Relaxed structures: I4/mcm V5Si3(110) on I41md NbAs(001)

3 cells of V5Si3(110) on 8 of NbAs(001), with [1-1-3] along [1-10]; the film is strained by +4.6% and −1.8% in the plane and −0.5% along its normal. The learned potential PET-MAD placed the film on the substrate, for up to three pairs of terminations. DFT then relaxed up to 6 Å on each side of the interface, with the rest of the substrate held and the rest of the film rigid, and the same atoms of each slab alone.

The interface (32 As, 32 Nb, 36 Si and 60 V atoms), relaxed in r2SCAN+rVV10:
160
Lattice="6.9071 6.9071 0 -6.9071 6.9071 0 0 0 38.4" pbc="T T F"
As -1.729 5.173 7.448
As 1.724 5.173 7.448
As -5.183 8.627 7.448
As -1.729 8.627 7.448
As 1.724 8.627 7.448
As 5.178 8.627 7.448
As -1.729 12.08 7.448
As 1.724 12.08 7.448
Nb 0 3.447 8.372
Nb -3.453 6.901 8.372
Nb 0 6.901 8.372
Nb 3.454 6.901 8.372
Nb -3.453 10.354 8.372
Nb 0 10.354 8.372
Nb 3.454 10.354 8.372
Nb 0 13.808 8.372
As 0.001 1.72 10.371
As -3.453 5.173 10.371
As 0.001 5.173 10.371
As 3.454 5.173 10.371
As -3.453 8.627 10.371
As 0.001 8.627 10.371
As 3.454 8.627 10.371
As 0.001 12.08 10.371
Nb -1.725 3.448 11.344
Nb 1.728 3.448 11.344
Nb -5.179 6.902 11.344
Nb -1.725 6.902 11.344
Nb 1.728 6.902 11.344
Nb 5.182 6.902 11.344
Nb -1.725 10.355 11.344
Nb 1.728 10.355 11.344
As 0.032 3.447 13.302
As -3.452 6.891 13.322
As 0.001 6.903 13.309
As 3.455 6.908 13.323
As -3.452 10.357 13.317
As -0.029 10.354 13.302
As 3.455 10.354 13.321
As 0.002 13.81 13.309
Nb -1.687 1.728 14.27
Nb -1.688 5.167 14.268
Nb 1.728 5.188 14.295
Nb 5.182 5.188 14.296
Nb -5.176 8.614 14.296
Nb -1.729 8.614 14.296
Nb 1.69 8.635 14.27
Nb 1.69 12.074 14.268
As -1.517 3.449 16.227
As 1.52 10.356 16.226
As 1.734 3.448 16.268
As -5.246 6.823 16.293
As -1.658 6.823 16.293
As 1.659 6.983 16.296
As 5.252 6.983 16.297
As -1.731 10.355 16.268
Nb -3.452 5.009 16.941
Nb 3.455 8.795 16.925
Nb 3.455 5.255 16.977
Nb -3.452 8.551 16.977
Nb 0.094 1.731 17.39
Nb 0.087 5.162 17.374
Nb -0.09 8.639 17.39
Nb -0.083 12.068 17.374
V 2.02 3.485 18.924
V -4.888 6.087 18.922
V -2.02 6.088 18.921
V 2.028 7.805 18.94
V 4.879 7.802 18.94
V -2.022 10.392 18.924
Si 3.451 10.36 19.051
Si 3.452 5.673 19.337
Si -3.455 8.206 19.341
V -0.959 3.486 19.804
V 0.955 10.394 19.805
V 0.963 5.759 19.94
V -0.966 12.664 19.939
V 0.963 1.228 19.953
V -0.967 8.134 19.953
Si 1.176 3.497 21.241
V -3.456 4.642 21.238
Si -5.697 5.784 21.237
Si -1.213 5.782 21.236
Si 1.209 8.104 21.244
Si 5.694 8.102 21.244
Si -1.18 10.401 21.241
V -3.455 6.925 21.347
V 3.452 6.957 21.342
V 3.452 9.236 21.251
V 3.452 4.598 21.425
V -3.456 9.291 21.421
V -1.064 3.489 22.499
V 1.061 10.398 22.498
V 1.074 1.195 22.559
V 1.069 5.788 22.557
V -1.077 8.1 22.559
V -1.073 12.692 22.558
Si -3.455 3.491 23.434
Si 3.452 5.825 23.517
Si -3.456 8.065 23.516
V 2.023 3.492 23.585
V -4.876 5.781 23.569
V -2.034 5.782 23.569
V 2.032 8.105 23.573
V 4.872 8.107 23.572
V -2.026 10.4 23.585
Si -0.002 0.038 24.521
Si -0.001 2.34 24.527
Si -0.002 4.643 24.521
Si -0.001 6.945 24.527
Si -0.002 9.248 24.521
Si -0.001 11.549 24.527
V -2.045 3.489 25.486
V 2.042 5.788 25.488
V 4.862 5.792 25.486
V -4.865 8.091 25.488
V -2.045 8.094 25.486
V 2.042 10.393 25.488
Si 3.452 3.487 25.616
Si -3.455 5.789 25.616
Si 3.452 8.092 25.616
V -1.066 1.187 26.475
V 1.061 3.493 26.478
V -1.066 5.792 26.475
V 1.061 8.097 26.478
V -1.066 10.397 26.475
V 1.061 12.702 26.478
Si 1.147 1.189 27.79
Si -1.156 3.491 27.79
V -3.458 4.627 27.828
V 3.448 4.656 27.825
Si 1.147 5.794 27.79
Si 5.752 5.793 27.79
V 3.449 6.929 27.828
V -3.459 6.958 27.825
Si -1.156 8.095 27.79
V -3.458 9.231 27.828
V 3.448 9.26 27.825
Si 1.147 10.399 27.79
V -1.068 1.19 29.095
V 1.062 3.493 29.093
V -1.068 5.795 29.095
V 1.062 8.098 29.093
V -1.068 10.4 29.095
V 1.062 12.703 29.093
V -2.061 3.492 30.063
Si 3.451 3.494 30.091
Si -3.456 5.796 30.091
V 2.055 5.795 30.064
V 4.846 5.795 30.063
V -4.853 8.097 30.064
V -2.061 8.097 30.063
Si 3.451 8.098 30.091
V 2.055 10.399 30.064
Si -0.006 0.042 31.058
Si -0.001 2.342 31.063
Si -0.006 4.646 31.058
Si -0.001 6.947 31.063
Si -0.006 9.251 31.058
Si -0.001 11.551 31.063

The strained slab of I4/mcm V5Si3(110) alone (36 Si and 60 V atoms), relaxed in r2SCAN+rVV10:
96
Lattice="6.9071 6.9071 0 -6.9071 6.9071 0 0 0 25.6" pbc="T T F"
Si -3.462 3.571 6.751
Si 3.445 5.873 6.75
Si -3.462 8.176 6.75
V 2.264 3.571 6.86
V -4.643 5.873 6.86
V -2.28 5.873 6.86
V 2.264 8.176 6.86
V 4.627 8.176 6.86
V -2.28 10.478 6.86
V 1.129 1.269 7.863
V -1.146 3.57 7.863
V 1.129 5.874 7.863
V 5.761 5.873 7.863
V -1.146 8.175 7.863
V 1.129 10.479 7.863
Si -1.205 1.268 9.036
Si 1.188 3.572 9.036
Si -5.719 5.874 9.036
Si -1.205 5.873 9.036
Si 1.188 8.177 9.036
Si -1.205 10.477 9.036
V -3.462 4.721 9.064
V 3.445 4.724 9.064
V -3.462 7.026 9.064
V 3.445 7.023 9.064
V -3.462 9.325 9.064
V 3.445 9.328 9.064
V 1.058 1.269 10.322
V -1.075 3.57 10.323
V 1.058 5.874 10.322
V 5.832 5.872 10.323
V -1.075 8.175 10.323
V 1.058 10.479 10.322
Si -3.462 3.571 11.252
Si 3.445 5.874 11.252
Si -3.462 8.176 11.252
V 2.032 3.571 11.375
V -4.875 5.873 11.375
V -2.048 5.874 11.375
V 2.032 8.176 11.375
V 4.859 8.177 11.375
V -2.048 10.479 11.375
Si -0.009 0.118 12.314
Si -0.007 2.42 12.32
Si -0.009 4.723 12.314
Si -0.007 7.025 12.32
Si -0.009 9.328 12.314
Si -0.007 11.63 12.32
V -2.051 3.57 13.279
V 2.036 5.869 13.281
V 4.856 5.872 13.279
V -4.871 8.171 13.281
V -2.051 8.174 13.279
V 2.036 10.473 13.281
Si 3.445 3.567 13.41
Si -3.462 5.869 13.41
Si 3.445 8.172 13.41
V -1.073 1.267 14.268
V 1.055 3.573 14.271
V -5.852 5.875 14.271
V -1.073 5.872 14.268
V 1.055 8.178 14.271
V -1.073 10.477 14.268
Si 1.141 1.269 15.584
Si -1.162 3.571 15.583
V -3.465 4.707 15.621
V 3.442 4.736 15.618
Si 1.141 5.874 15.584
Si 5.745 5.873 15.583
V -3.465 7.038 15.618
V 3.442 7.009 15.621
Si -1.162 8.175 15.583
V -3.465 9.311 15.621
V 3.442 9.341 15.618
Si 1.141 10.479 15.584
V -1.074 1.27 16.888
V 1.056 3.573 16.887
V -5.852 5.876 16.887
V -1.074 5.875 16.888
V 1.056 8.178 16.887
V -1.074 10.48 16.888
V -2.067 3.573 17.856
Si 3.445 3.574 17.884
Si -3.462 5.876 17.884
V 2.048 5.875 17.857
V 4.84 5.875 17.856
V -4.859 8.177 17.857
V -2.067 8.177 17.856
Si 3.445 8.178 17.884
V 2.048 10.48 17.857
Si -0.013 0.122 18.851
Si -0.007 2.422 18.856
Si -0.013 4.726 18.851
Si -0.007 7.027 18.856
Si -0.013 9.331 18.851
Si -0.007 11.632 18.856

The interface (32 As, 32 Nb, 36 Si and 60 V atoms), relaxed in r2SCAN+rVV10:
160
Lattice="6.9071 6.9071 0 -6.9071 6.9071 0 0 0 38.4" pbc="T T F"
As -1.729 5.173 7.297
As 1.724 5.173 7.297
As -5.183 8.627 7.297
As -1.729 8.627 7.297
As 1.724 8.627 7.297
As 5.178 8.627 7.297
As -1.729 12.08 7.297
As 1.724 12.08 7.297
Nb 0 3.447 8.222
Nb -3.453 6.901 8.222
Nb 0 6.901 8.222
Nb 3.454 6.901 8.222
Nb -3.453 10.354 8.222
Nb 0 10.354 8.222
Nb 3.454 10.354 8.222
Nb 0 13.808 8.222
As 0.001 1.72 10.221
As -3.453 5.173 10.221
As 0.001 5.173 10.221
As 3.454 5.173 10.221
As -3.453 8.627 10.221
As 0.001 8.627 10.221
As 3.454 8.627 10.221
As 0.001 12.08 10.221
Nb -1.725 3.448 11.194
Nb 1.728 3.448 11.194
Nb -5.179 6.902 11.194
Nb -1.725 6.902 11.194
Nb 1.728 6.902 11.194
Nb 5.182 6.902 11.194
Nb -1.725 10.355 11.194
Nb 1.728 10.355 11.194
As -0.006 0.028 13.128
As -3.474 6.903 13.149
As 0.019 10.327 13.145
As 0.016 3.494 13.16
As 3.435 3.481 13.153
As 0.027 6.883 13.171
As 3.422 6.915 13.169
As 3.424 10.345 13.164
Nb -1.725 1.771 14.088
Nb 1.713 1.777 14.102
Nb -1.743 5.158 14.096
Nb -1.725 8.629 14.052
Nb -1.709 12.085 14.058
Nb 1.693 12.077 14.097
Nb 1.734 5.188 14.238
Nb 1.711 8.612 14.228
As 5.004 6.938 15.937
As -1.654 6.892 15.961
As -5.293 6.972 15.993
As -1.769 10.335 15.977
As -1.796 3.504 16.129
As 1.675 10.384 16.145
As 1.705 3.427 16.201
As 1.716 6.873 16.331
Nb -3.577 5.312 16.907
Nb -3.497 8.548 16.931
Nb -0.102 12.229 16.881
Nb -0.113 1.696 17
Nb 3.493 8.67 17.148
Nb 3.589 5.134 17.196
Nb -0.098 8.667 17.189
Nb -0.034 5.06 17.278
Si -1.744 6.79 18.443
Si 5.299 7.012 18.472
Si -1.173 10.6 18.487
Si -4.324 6.943 19.122
V 1.247 2.363 19.15
V 1.127 11.591 19.189
V -3.057 4.576 19.289
Si 2.079 4.725 19.307
V 0.746 7.043 19.289
V -3.058 9.274 19.339
Si 2.177 9.322 19.33
V 3.12 6.997 19.37
V -2.226 2.325 20.045
V -0.32 4.706 20.095
V -6.688 6.998 20.059
V 4.563 4.851 20.223
V -0.186 9.256 20.305
V -2.178 6.983 20.686
Si 0.022 2.391 21.382
Si 4.532 7.074 21.447
Si -0.004 11.656 21.446
V 2.274 3.546 21.524
V -4.584 5.853 21.502
V 2.278 5.869 21.535
V -4.572 8.165 21.469
V 2.25 8.167 21.549
V 2.236 10.489 21.534
Si -2.376 4.61 21.574
Si 0.061 7.013 21.622
Si -2.353 9.393 21.609
V -2.21 2.385 22.789
V -0.143 4.716 22.809
V 4.676 4.751 22.8
V 6.729 7.037 22.755
V -0.106 9.33 22.832
V -2.293 7.005 22.917
Si 2.265 4.718 23.716
Si -4.683 7.032 23.703
Si 2.281 9.327 23.726
V 0.829 2.426 23.79
V 3.696 7.035 23.827
V 0.84 11.631 23.811
V -3.236 4.7 23.871
V 0.866 7.01 23.897
V -3.241 9.348 23.879
Si -1.186 1.268 24.79
Si -1.188 3.571 24.785
Si -1.186 5.873 24.79
Si 5.72 5.874 24.785
Si -1.188 8.176 24.785
Si -1.186 10.478 24.79
V 3.677 4.72 25.75
V -3.23 7.022 25.75
V 3.677 9.325 25.75
V 0.857 4.717 25.751
V -6.05 7.019 25.751
V 0.857 9.321 25.751
Si 2.266 2.413 25.883
Si -4.641 4.715 25.883
Si 2.266 7.018 25.883
V -0.132 2.411 26.753
V -2.244 4.729 26.752
V -0.132 7.015 26.753
V 4.663 7.032 26.752
V -2.244 9.334 26.752
V -0.132 11.62 26.753
Si -0.021 0.076 28.053
Si -2.359 2.458 28.052
V 2.282 3.584 28.091
Si -0.021 4.68 28.053
Si 4.548 4.76 28.052
V -4.625 5.886 28.091
V 2.243 5.855 28.098
Si -2.359 7.063 28.052
V -4.664 8.157 28.098
V 2.282 8.189 28.091
Si -0.021 9.285 28.053
V 2.243 10.459 28.098
V -0.131 2.363 29.318
V -2.244 4.781 29.32
V -0.131 6.968 29.318
V 4.663 7.083 29.32
V -2.244 9.386 29.32
V -0.131 11.572 29.318
Si 2.265 2.423 30.344
Si -4.642 4.726 30.344
V 0.864 4.692 30.316
V 3.666 4.754 30.314
V -6.043 6.994 30.316
Si 2.265 7.028 30.344
V -3.241 7.057 30.314
V 0.864 9.297 30.316
V 3.666 9.359 30.314
Si -1.189 3.571 31.193
Si 5.718 5.873 31.193
Si -1.189 8.176 31.193

The strained slab of I4/mcm V5Si3(110) alone (36 Si and 60 V atoms), relaxed in r2SCAN+rVV10:
96
Lattice="6.9071 6.9071 0 -6.9071 6.9071 0 0 0 25.92" pbc="T T F"
Si -1.296 1.346 6.6
Si -1.297 5.951 6.6
Si -1.296 10.556 6.6
V 0.763 2.471 7.441
V -3.358 4.829 7.442
Si 2.156 4.801 7.409
Si -4.75 7.104 7.409
V 0.762 7.076 7.441
V 3.55 7.132 7.442
V -3.357 9.435 7.442
Si 2.156 9.406 7.409
V 0.763 11.682 7.441
V -2.37 2.583 8.438
V -0.224 4.715 8.439
V 4.537 4.886 8.438
V 6.684 7.018 8.439
V -2.369 7.189 8.439
V -0.224 9.319 8.44
Si -0.115 2.448 9.694
V 2.137 3.631 9.694
Si -2.479 4.851 9.694
V -4.77 5.933 9.694
V 2.176 5.971 9.694
Si -0.115 7.052 9.694
Si 4.428 7.154 9.694
V 2.137 8.235 9.694
V -4.731 8.274 9.694
Si -2.479 9.456 9.694
V 2.176 10.576 9.694
Si -0.115 11.657 9.694
V -2.358 2.5 10.986
V -0.235 4.799 10.985
V 4.549 4.803 10.986
V -2.358 7.105 10.986
V 6.672 7.101 10.985
V -0.235 9.403 10.986
Si 2.157 4.801 11.887
Si -4.75 7.103 11.887
Si 2.157 9.405 11.887
V 0.743 2.491 12.009
V -3.337 4.808 12.009
V 0.743 7.095 12.009
V 3.57 7.111 12.009
V -3.337 9.413 12.009
V 0.743 11.7 12.009
Si -1.296 1.347 12.956
Si -1.297 3.65 12.95
Si -1.296 5.952 12.956
Si 5.61 5.953 12.95
Si -1.297 8.255 12.95
Si -1.296 10.557 12.956
V 0.747 4.796 13.917
V 3.568 4.799 13.915
V -6.16 7.098 13.917
V -3.34 7.101 13.915
V 0.747 9.4 13.917
V 3.568 9.404 13.915
Si 2.156 2.492 14.049
Si -4.751 4.794 14.049
Si 2.156 7.097 14.049
V -0.242 2.49 14.919
V -2.353 4.808 14.918
V -0.242 7.094 14.919
V 4.554 7.111 14.918
V -2.353 9.413 14.918
V -0.242 11.699 14.919
Si -0.131 0.155 16.219
Si -2.468 2.537 16.218
Si -0.131 4.759 16.219
Si 4.439 4.839 16.218
Si -2.468 7.142 16.218
Si -0.131 9.364 16.219
V 2.173 3.663 16.257
V 2.134 5.933 16.264
V -4.734 5.965 16.257
V -4.773 8.236 16.264
V 2.173 8.268 16.257
V 2.134 10.538 16.264
V -0.24 2.442 17.483
V -2.354 4.86 17.486
V -0.24 7.047 17.483
V 4.553 7.162 17.486
V -2.354 9.465 17.486
V -0.24 11.651 17.483
Si 2.156 2.502 18.509
Si -4.751 4.805 18.509
V 0.755 4.771 18.482
V 3.557 4.833 18.48
V -6.152 7.073 18.482
V -3.35 7.136 18.48
Si 2.156 7.107 18.509
V 0.755 9.376 18.482
V 3.557 9.438 18.48
Si -1.299 3.65 19.358
Si 5.608 5.952 19.358
Si -1.299 8.255 19.358

The interface (32 As, 32 Nb, 36 Si and 60 V atoms), relaxed in r2SCAN+rVV10:
160
Lattice="6.9071 6.9071 0 -6.9071 6.9071 0 0 0 38.4" pbc="T T F"
As -1.729 5.173 7.522
As 1.724 5.173 7.522
As -5.183 8.627 7.522
As -1.729 8.627 7.522
As 1.724 8.627 7.522
As 5.178 8.627 7.522
As -1.729 12.08 7.522
As 1.724 12.08 7.522
Nb 0 3.447 8.447
Nb -3.453 6.901 8.447
Nb 0 6.901 8.447
Nb 3.454 6.901 8.447
Nb -3.453 10.354 8.447
Nb 0 10.354 8.447
Nb 3.454 10.354 8.447
Nb 0 13.808 8.447
As 0.001 1.72 10.446
As -3.453 5.173 10.446
As 0.001 5.173 10.446
As 3.454 5.173 10.446
As -3.453 8.627 10.446
As 0.001 8.627 10.446
As 3.454 8.627 10.446
As 0.001 12.08 10.446
Nb -1.725 3.448 11.419
Nb 1.728 3.448 11.419
Nb -5.179 6.902 11.419
Nb -1.725 6.902 11.419
Nb 1.728 6.902 11.419
Nb 5.182 6.902 11.419
Nb -1.725 10.355 11.419
Nb 1.728 10.355 11.419
As -3.429 3.457 13.37
As -0.003 3.471 13.386
As -6.899 6.904 13.37
As -3.425 6.904 13.381
As -0.017 6.904 13.388
As 3.48 6.904 13.373
As -0.003 10.338 13.386
As -3.429 10.352 13.37
Nb -1.711 1.73 14.329
Nb -5.158 5.18 14.309
Nb 1.748 5.203 14.308
Nb -5.159 8.629 14.308
Nb 1.749 8.607 14.306
Nb -1.711 12.079 14.328
Nb -1.731 5.198 14.416
Nb -1.731 8.612 14.415
As 1.856 3.496 16.198
As 1.86 10.314 16.198
As -5.027 6.906 16.271
As 1.717 6.906 16.28
As 5.265 6.905 16.324
As -1.764 3.442 16.357
As -1.766 10.368 16.356
As -1.743 6.906 16.488
Nb 0.106 1.787 17.023
Nb 0.108 12.021 17.018
Nb 0.016 5.104 17.255
Nb 3.52 5.232 17.32
Nb 3.522 8.579 17.321
Nb 0.018 8.71 17.252
Nb -3.463 5.117 17.526
Nb -3.462 8.695 17.524
Si 1.472 3.45 18.827
Si 1.467 10.38 18.826
Si -5.533 5.784 19.049
Si 1.619 5.765 19.075
Si -5.528 8.049 19.056
Si 1.619 8.067 19.077
V -0.726 2.346 19.721
V -0.593 6.916 19.711
V -0.726 11.487 19.722
Si -1.997 4.687 19.786
Si 4.795 6.917 19.764
Si -1.999 9.144 19.788
V 3.554 4.5 19.922
V -3.459 6.914 19.913
V 3.554 9.333 19.921
V -4.407 4.62 20.85
V 0.364 4.607 20.818
V 0.362 9.225 20.819
V -6.619 6.916 20.94
V -4.406 9.214 20.854
V 2.455 6.916 21.031
Si 0.209 2.329 22.095
V -2.049 3.467 22.094
V -2.059 5.773 22.097
V 4.832 5.753 22.088
Si 0.181 6.915 22.109
V -2.058 8.059 22.099
V 4.832 8.081 22.088
V -2.049 10.366 22.094
Si 0.21 11.504 22.095
Si 2.566 4.58 22.156
Si -4.33 6.917 22.161
Si 2.566 9.255 22.155
V -4.439 4.619 23.427
V 0.325 4.612 23.415
V -6.582 6.915 23.403
V 2.467 6.918 23.42
V -4.439 9.216 23.427
V 0.326 9.218 23.415
Si -2.054 4.617 24.305
Si 4.853 6.92 24.305
Si -2.054 9.222 24.305
V -0.644 2.311 24.435
V 3.443 4.614 24.433
V -3.464 6.917 24.433
V -0.644 6.916 24.435
V 3.443 9.219 24.433
V -0.644 11.521 24.435
Si 1.401 3.463 25.399
Si -5.506 5.765 25.399
Si 1.4 5.765 25.394
Si -5.508 8.068 25.394
Si 1.401 8.067 25.399
Si 1.4 10.37 25.394
V -3.457 4.611 26.34
V -0.649 4.609 26.339
V 3.45 6.914 26.34
V 6.258 6.912 26.339
V -3.457 9.216 26.34
V -0.649 9.214 26.339
Si -2.055 2.305 26.471
Si -2.055 6.91 26.471
Si -2.055 11.515 26.471
V 0.343 2.308 27.367
V 2.455 4.615 27.368
V -4.453 6.917 27.368
V 0.343 6.912 27.367
V 2.455 9.22 27.368
V 0.343 11.517 27.367
V -2.057 3.47 28.664
Si -4.343 4.614 28.667
Si 0.23 4.608 28.667
V -2.055 5.75 28.667
V 4.85 5.772 28.664
Si -6.677 6.911 28.667
Si 2.564 6.916 28.667
V -2.057 8.074 28.664
V 4.852 8.052 28.667
Si -4.343 9.219 28.667
Si 0.23 9.213 28.667
V -2.055 10.354 28.667
V 0.259 2.308 29.86
V 2.537 4.614 29.859
V -4.37 6.917 29.859
V 0.259 6.912 29.86
V 2.537 9.219 29.859
V 0.259 11.517 29.86
V -3.258 4.612 30.827
V -0.85 4.613 30.829
V 3.649 6.914 30.827
V 6.057 6.916 30.829
V -3.258 9.217 30.827
V -0.85 9.218 30.829
Si -2.054 2.311 30.969
Si -2.054 6.915 30.969
Si -2.054 11.52 30.969

The strained slab of I4/mcm V5Si3(110) alone (36 Si and 60 V atoms), relaxed in r2SCAN+rVV10:
96
Lattice="6.9071 6.9071 0 -6.9071 6.9071 0 0 0 25.6" pbc="T T F"
Si 1.556 3.473 6.744
Si -5.351 5.775 6.744
Si 1.556 5.775 6.744
Si -5.351 8.078 6.744
Si 1.556 8.078 6.744
Si 1.556 10.38 6.744
Si -1.898 4.624 7.705
Si 5.01 6.926 7.705
Si -1.898 9.228 7.705
V -0.54 2.321 7.777
V 3.651 4.624 7.777
V -3.256 6.926 7.777
V -0.54 6.926 7.777
V 3.651 9.229 7.777
V -0.54 11.531 7.777
V -4.237 4.624 8.69
V 0.442 4.624 8.69
V -6.465 6.926 8.69
V 2.67 6.927 8.69
V -4.238 9.229 8.69
V 0.442 9.229 8.69
Si 0.401 2.321 10.017
V -1.897 3.454 10.002
Si 2.711 4.625 10.017
V -1.898 5.794 10.001
V 5.01 5.756 10.002
Si -4.196 6.927 10.017
Si 0.401 6.926 10.017
V -1.897 8.059 10.002
V 5.009 8.097 10.001
Si 2.711 9.229 10.017
V -1.898 10.399 10.001
Si 0.401 11.53 10.017
V -4.282 4.625 11.325
V 0.487 4.622 11.326
V -6.42 6.925 11.326
V 2.625 6.927 11.325
V -4.282 9.229 11.326
V 0.487 9.227 11.326
Si -1.898 4.627 12.192
Si 5.009 6.929 12.192
Si -1.898 9.232 12.192
V -0.487 2.321 12.321
V 3.599 4.624 12.319
V -3.308 6.926 12.319
V -0.487 6.926 12.321
V 3.599 9.229 12.319
V -0.487 11.531 12.321
Si 1.557 3.472 13.286
Si -5.35 5.775 13.286
Si 1.556 5.775 13.28
Si -5.351 8.078 13.28
Si 1.557 8.077 13.286
Si 1.556 10.38 13.28
V -3.3 4.621 14.226
V -0.493 4.619 14.225
V 3.607 6.923 14.226
V 6.415 6.922 14.225
V -3.3 9.226 14.226
V -0.493 9.224 14.225
Si -1.898 2.315 14.358
Si -1.898 6.92 14.358
Si -1.898 11.524 14.358
V 0.499 2.317 15.253
V 2.611 4.625 15.255
V -4.296 6.927 15.255
V 0.499 6.922 15.253
V 2.611 9.23 15.255
V 0.499 11.527 15.253
V -1.9 3.479 16.55
Si -4.187 4.624 16.554
Si 0.387 4.618 16.553
V -1.899 5.759 16.553
V 5.007 5.782 16.55
Si -6.52 6.92 16.553
Si 2.72 6.926 16.554
V -1.9 8.084 16.55
V 5.008 8.062 16.553
Si -4.187 9.228 16.554
Si 0.387 9.223 16.553
V -1.899 10.364 16.553
V 0.416 2.317 17.746
V 2.693 4.624 17.745
V -4.214 6.926 17.745
V 0.416 6.922 17.746
V 2.693 9.229 17.745
V 0.416 11.527 17.746
V -3.102 4.622 18.714
V -0.694 4.623 18.716
V 3.805 6.924 18.714
V 6.213 6.926 18.716
V -3.102 9.226 18.714
V -0.694 9.228 18.716
Si -1.897 2.32 18.856
Si -1.897 6.925 18.856
Si -1.897 11.53 18.856
